Relaxed point defects in WReCo2B2 (Pmn21)

Each is one defect in a periodic cell, named by the atoms that it adds and removes. Nearby atoms may have rearranged, and its site needn't be the most stable one. Unless it was free, the lattice is the bulk crystal's, which may come from another functional.

One Co vacancy (B32Co31Re16W16), relaxed in r2SCAN:
95
Lattice="6.4287 -5.6794 -6.5228 -6.4287 -5.6794 -6.5228 25.7149 0 -13.0456" pbc="T T T"
B 24.182 -8.689 -22.061
B 20.909 -8.67 -22.014
Re 19.286 -9.769 -20.692
Co 17.657 -7.925 -19.949
Co 20.915 -7.925 -19.949
Co 24.096 -7.884 -19.917
Co 19.286 -6.294 -19.239
Co 22.485 -6.234 -19.196
Co 25.715 -6.25 -19.188
Co 28.944 -6.234 -19.196
B 19.286 -8.377 -18.766
B 16.074 -8.367 -18.735
W 14.464 -10.09 -18.437
Re 14.485 -7.252 -17.415
Re 17.677 -7.261 -17.422
Re 20.896 -7.261 -17.422
B 19.286 -5.593 -17.186
B 25.715 -5.559 -17.128
B 16.094 -5.542 -17.135
B 22.478 -5.542 -17.135
Co 12.857 -9.113 -16.682
Co 25.715 -3.465 -16.671
Co 22.466 -3.431 -16.688
Co 28.964 -3.431 -16.688
Co 17.717 -5.099 -15.951
Co 20.856 -5.099 -15.951
Co 14.486 -5.082 -15.935
Co 24.086 -5.082 -15.935
B 8.031 -8.677 -15.48
B 11.247 -8.661 -15.488
B 20.819 -3.01 -15.538
B 24.092 -2.991 -15.492
W 9.633 -6.939 -15.179
W 12.857 -6.928 -15.184
W 16.082 -6.939 -15.179
Re 6.429 -9.779 -14.159
Re 16.138 -4.094 -14.164
Re 22.434 -4.094 -14.164
Re 19.286 -4.029 -14.184
B 8.033 -5.79 -13.866
B 11.235 -5.772 -13.882
B 14.48 -5.772 -13.882
B 17.682 -5.79 -13.866
Co 4.829 -7.902 -13.42
Co 8.028 -7.902 -13.42
Co 11.245 -7.908 -13.425
Co 20.905 -2.204 -13.394
Co 9.65 -6.276 -12.662
Co 16.065 -6.276 -12.662
Co 6.429 -6.241 -12.7
Co 12.857 -6.242 -12.71
B 3.208 -8.366 -12.212
B 6.429 -8.375 -12.233
B 16.069 -2.688 -12.212
B 19.286 -2.664 -12.217
W 1.526 -10.07 -11.882
W 11.246 -4.415 -11.926
W 14.469 -4.415 -11.926
W 17.68 -4.411 -11.914
Re 1.511 -7.305 -10.915
Re 4.858 -7.265 -10.896
Re 7.999 -7.265 -10.896
Re 17.658 -1.573 -10.892
B 3.207 -5.604 -10.623
B 9.65 -5.604 -10.623
B 12.857 -5.556 -10.613
B 6.429 -5.547 -10.607
Co 12.857 -3.45 -10.156
Co 9.647 -3.455 -10.15
Co 16.068 -3.455 -10.15
Co 1.612 -5.117 -9.42
Co 4.824 -5.09 -9.419
Co 8.034 -5.09 -9.419
Co 11.246 -5.117 -9.42
B 8.04 -2.982 -8.965
B 11.255 -2.998 -8.957
W 0 -6.994 -8.655
W -3.21 -6.945 -8.663
W 3.21 -6.945 -8.663
W 12.857 -1.25 -8.667
Re 3.212 -4.087 -7.628
Re 6.429 -4.091 -7.642
Re 9.645 -4.087 -7.628
B -4.821 -5.785 -7.344
B -1.61 -5.796 -7.346
B 1.61 -5.796 -7.346
B 4.821 -5.785 -7.344
Co 8.041 -2.229 -6.902
B 3.22 -2.686 -5.69
B 6.429 -2.677 -5.717
W -1.617 -4.407 -5.389
W 1.617 -4.407 -5.389
W 4.902 -4.391 -5.359
Re 4.918 -1.626 -4.392
W 0 -1.268 -2.131
